Relaxed structures: R-3m Bi2Te2Se(0001) on F-43m CdSe(111)A

4 cells of Bi2Te2Se(0001) on 4 of CdSe(111)A, with [2-1-10] along [10-1]; the film is strained by +0.3% and +0.3% in the plane and +0.6% along its normal. The learned potential PET-MAD placed the film on the substrate, for up to three pairs of terminations. DFT then relaxed up to 6 Å on each side of the interface, with the rest of the substrate held and the rest of the film rigid, and the same atoms of each slab alone.

The interface (24 Bi, 28 Cd, 40 Se and 24 Te atoms), relaxed in r2SCAN+rVV10:
116
Lattice="8.6421 0 0 -4.3211 7.4843 0 0 0 67.2" pbc="T T F"
Cd 6.511 1.247 6.881
Se -2.156 6.238 7.694
Se -0.074 2.449 7.923
Se 4.425 2.437 7.904
Se 2.169 6.333 7.902
Cd 2.185 3.738 8.592
Cd -2.152 3.948 8.889
Cd -4.14 7.378 8.89
Cd -0.165 7.38 8.882
Se 2.161 3.742 11.308
Se -2.161 3.747 11.509
Se -4.319 7.482 11.508
Se -0.003 7.481 11.504
Cd 2.161 1.247 12.324
Cd 6.482 1.247 12.324
Cd 0 4.989 12.324
Cd 4.321 4.989 12.324
Se 2.161 1.247 14.97
Se 6.482 1.247 14.97
Se 0 4.989 14.97
Se 4.321 4.989 14.97
Cd 0 2.495 15.852
Cd 4.321 2.495 15.852
Cd -2.16 6.237 15.852
Cd 2.16 6.237 15.852
Se 0 2.495 18.498
Se 4.321 2.495 18.498
Se -2.16 6.237 18.498
Se 2.16 6.237 18.498
Cd 0 0 19.38
Cd 4.321 0 19.38
Cd -2.16 3.742 19.38
Cd 2.161 3.742 19.38
Se 0 0 22.026
Se 4.321 0 22.026
Se -2.16 3.742 22.026
Se 2.161 3.742 22.026
Cd 2.161 1.247 22.908
Cd 6.482 1.247 22.908
Cd 0 4.989 22.908
Cd 4.321 4.989 22.908
Se 2.146 1.238 25.543
Se 6.47 1.236 25.542
Se 4.307 4.982 25.542
Se -0.014 4.981 25.584
Cd 4.311 2.484 26.391
Cd -0.012 2.46 26.463
Cd -2.194 6.238 26.463
Cd 2.169 6.237 26.465
Se -0.018 2.222 29.109
Se 4.306 2.482 29.064
Se 2.362 6.349 29.112
Se -2.42 6.362 29.108
Cd -2.016 3.828 29.267
Cd 1.988 3.815 29.26
Cd -0.025 7.288 29.258
Te 4.278 7.438 32.34
Te 2.121 3.693 32.443
Te 6.439 3.693 32.443
Te -0.041 7.436 32.443
Bi 2.077 1.178 34.153
Bi 6.471 1.179 34.156
Bi -0.047 4.941 34.179
Bi 4.274 4.988 34.154
Se -0.043 2.447 35.999
Se 4.276 2.449 36.015
Se -2.206 6.192 35.997
Se 2.119 6.191 35.999
Bi 2.112 3.699 37.843
Bi 6.433 3.699 37.843
Bi -0.049 7.441 37.843
Bi 4.273 7.441 37.843
Te 2.112 1.204 39.597
Te 6.433 1.204 39.597
Te -0.048 4.946 39.597
Te 4.273 4.946 39.597
Te -0.048 2.45 42.782
Te 4.273 2.45 42.782
Te -2.209 6.193 42.782
Te 2.112 6.193 42.782
Bi 2.112 3.698 44.536
Bi 6.433 3.698 44.536
Bi -0.048 7.44 44.536
Bi 4.273 7.44 44.536
Se 2.112 1.203 46.38
Se 6.433 1.203 46.38
Se -0.048 4.946 46.38
Se 4.273 4.946 46.38
Bi -0.048 2.451 48.224
Bi 4.273 2.451 48.224
Bi -2.209 6.194 48.224
Bi 2.112 6.194 48.224
Te 2.112 3.698 49.978
Te 6.433 3.698 49.978
Te -0.048 7.441 49.978
Te 4.273 7.441 49.978
Te 2.112 1.203 53.163
Te 6.434 1.203 53.163
Te -0.048 4.945 53.163
Te 4.273 4.945 53.163
Bi -0.048 2.451 54.917
Bi 4.273 2.451 54.917
Bi -2.209 6.193 54.917
Bi 2.112 6.193 54.917
Se 2.112 3.704 56.747
Se 6.433 3.704 56.747
Se -0.049 7.446 56.747
Se 4.272 7.446 56.747
Bi 2.111 1.211 58.593
Bi 6.433 1.211 58.593
Bi -0.049 4.953 58.593
Bi 4.272 4.953 58.593
Te -0.048 2.46 60.342
Te 4.273 2.46 60.342
Te -2.208 6.202 60.342
Te 2.113 6.202 60.342

The strained slab of R-3m Bi2Te2Se(0001) alone (24 Bi, 12 Se and 24 Te atoms), relaxed in r2SCAN+rVV10:
60
Lattice="8.6421 0 0 -4.3211 7.4843 0 0 0 40.96" pbc="T T F"
Te 2.117 3.692 6.521
Te 6.441 3.693 6.521
Te -0.043 7.432 6.522
Te 4.278 7.435 6.521
Bi 2.116 1.198 8.268
Bi 6.436 1.198 8.268
Bi -0.044 4.94 8.269
Bi 4.277 4.94 8.268
Se -0.046 2.443 10.111
Se 4.275 2.444 10.11
Se -2.205 6.186 10.11
Se 2.115 6.185 10.11
Bi 2.109 3.687 11.94
Bi 6.43 3.687 11.94
Bi -0.051 7.429 11.94
Bi 4.27 7.429 11.94
Te 2.11 1.192 13.694
Te 6.431 1.192 13.694
Te -0.051 4.934 13.694
Te 4.27 4.934 13.694
Te -0.051 2.439 16.879
Te 4.27 2.439 16.879
Te -2.211 6.181 16.879
Te 2.11 6.181 16.879
Bi 2.109 3.687 18.633
Bi 6.431 3.687 18.633
Bi -0.051 7.429 18.633
Bi 4.27 7.429 18.633
Se 2.11 1.192 20.477
Se 6.431 1.192 20.477
Se -0.051 4.934 20.477
Se 4.27 4.934 20.477
Bi -0.051 2.44 22.32
Bi 4.27 2.44 22.32
Bi -2.212 6.182 22.32
Bi 2.109 6.182 22.32
Te 2.11 3.687 24.075
Te 6.431 3.687 24.075
Te -0.051 7.429 24.075
Te 4.27 7.429 24.075
Te 2.11 1.192 27.26
Te 6.431 1.192 27.26
Te -0.051 4.934 27.26
Te 4.27 4.934 27.26
Bi -0.051 2.439 29.014
Bi 4.27 2.439 29.014
Bi -2.212 6.181 29.014
Bi 2.109 6.181 29.014
Se 2.109 3.692 30.844
Se 6.43 3.692 30.844
Se -0.051 7.434 30.844
Se 4.27 7.434 30.844
Bi 2.109 1.199 32.69
Bi 6.43 1.199 32.69
Bi -0.052 4.941 32.69
Bi 4.269 4.941 32.69
Te -0.05 2.449 34.439
Te 4.271 2.449 34.439
Te -2.211 6.191 34.439
Te 2.11 6.191 34.439

The interface (24 Bi, 28 Cd, 40 Se and 24 Te atoms), relaxed in r2SCAN+rVV10:
116
Lattice="8.6421 0 0 -4.3211 7.4843 0 0 0 67.2" pbc="T T F"
Se 4.333 2.441 6.898
Se -2.095 6.274 6.903
Se 2.122 6.269 6.902
Cd 4.337 0.007 7.971
Cd 2.609 3.998 7.997
Cd 6.061 3.998 7.99
Cd 4.332 6.992 7.99
Se 0.007 0.017 10.581
Se 4.327 0.004 10.627
Se -2.147 3.741 10.583
Se 2.156 3.742 10.585
Cd 2.181 1.246 11.474
Cd 6.475 1.244 11.473
Cd 0.003 5.009 11.474
Cd 4.327 4.996 11.488
Se 2.161 1.247 14.123
Se 6.482 1.247 14.123
Se 0 4.989 14.123
Se 4.321 4.989 14.123
Cd 0 2.495 15.005
Cd 4.321 2.495 15.005
Cd -2.16 6.237 15.005
Cd 2.16 6.237 15.005
Se 0 2.495 17.651
Se 4.321 2.495 17.651
Se -2.16 6.237 17.651
Se 2.16 6.237 17.651
Cd 0 0 18.533
Cd 4.321 0 18.533
Cd -2.16 3.742 18.533
Cd 2.161 3.742 18.533
Se 0 0 21.179
Se 4.321 0 21.179
Se -2.16 3.742 21.179
Se 2.161 3.742 21.179
Cd 2.161 1.247 22.061
Cd 6.482 1.247 22.061
Cd 0 4.989 22.061
Cd 4.321 4.989 22.061
Se 2.161 1.247 24.707
Se 6.482 1.247 24.707
Se 0 4.989 24.707
Se 4.321 4.989 24.707
Cd 4.323 2.469 25.501
Cd -2.139 6.247 25.497
Cd 2.141 6.247 25.493
Cd 0.005 2.494 25.791
Se 4.353 2.407 28.112
Se -2.02 6.32 28.106
Se 2.098 6.318 28.101
Se 0.033 2.518 28.554
Cd 4.365 0.026 29.111
Cd 2.368 3.869 29.109
Cd 6.352 3.866 29.105
Cd 4.363 7.312 29.102
Se 4.364 5.022 30.582
Te 4.385 0.042 32.255
Te 0.069 0.166 32.5
Te -1.984 3.719 32.497
Te 2.116 3.715 32.502
Bi 4.397 2.519 34.148
Bi -2.073 6.28 34.147
Bi 2.222 6.28 34.144
Bi 0.072 2.532 34.308
Se 4.386 5.03 35.895
Se 2.318 1.236 36.066
Se 6.463 1.238 36.065
Se 0.068 5.125 36.065
Bi 0.079 0.033 37.878
Bi 4.4 0.033 37.878
Bi -2.081 3.775 37.878
Bi 2.24 3.775 37.878
Te 0.079 2.527 39.632
Te 4.4 2.527 39.632
Te -2.082 6.269 39.632
Te 2.24 6.269 39.632
Te 2.239 1.28 42.817
Te 6.56 1.28 42.817
Te 0.079 5.022 42.817
Te 4.4 5.022 42.817
Bi 0.079 0.033 44.571
Bi 4.4 0.033 44.571
Bi -2.082 3.775 44.571
Bi 2.239 3.775 44.571
Se 0.079 2.527 46.415
Se 4.4 2.527 46.415
Se -2.082 6.269 46.415
Se 2.239 6.269 46.415
Bi 2.24 1.28 48.258
Bi 6.561 1.28 48.258
Bi 0.079 5.022 48.258
Bi 4.4 5.022 48.258
Te 0.079 0.032 50.013
Te 4.4 0.032 50.013
Te -2.082 3.775 50.013
Te 2.24 3.775 50.013
Te 0.079 2.527 53.198
Te 4.4 2.527 53.198
Te -2.082 6.269 53.198
Te 2.239 6.269 53.198
Bi 2.239 1.28 54.952
Bi 6.56 1.28 54.952
Bi 0.079 5.022 54.952
Bi 4.4 5.022 54.952
Se 0.083 0.035 56.782
Se 4.404 0.035 56.782
Se -2.077 3.778 56.782
Se 2.244 3.778 56.782
Bi 0.085 2.531 58.628
Bi 4.406 2.531 58.628
Bi -2.076 6.274 58.628
Bi 2.245 6.274 58.628
Te 2.248 1.284 60.377
Te 6.569 1.284 60.377
Te 0.087 5.026 60.377
Te 4.408 5.026 60.377
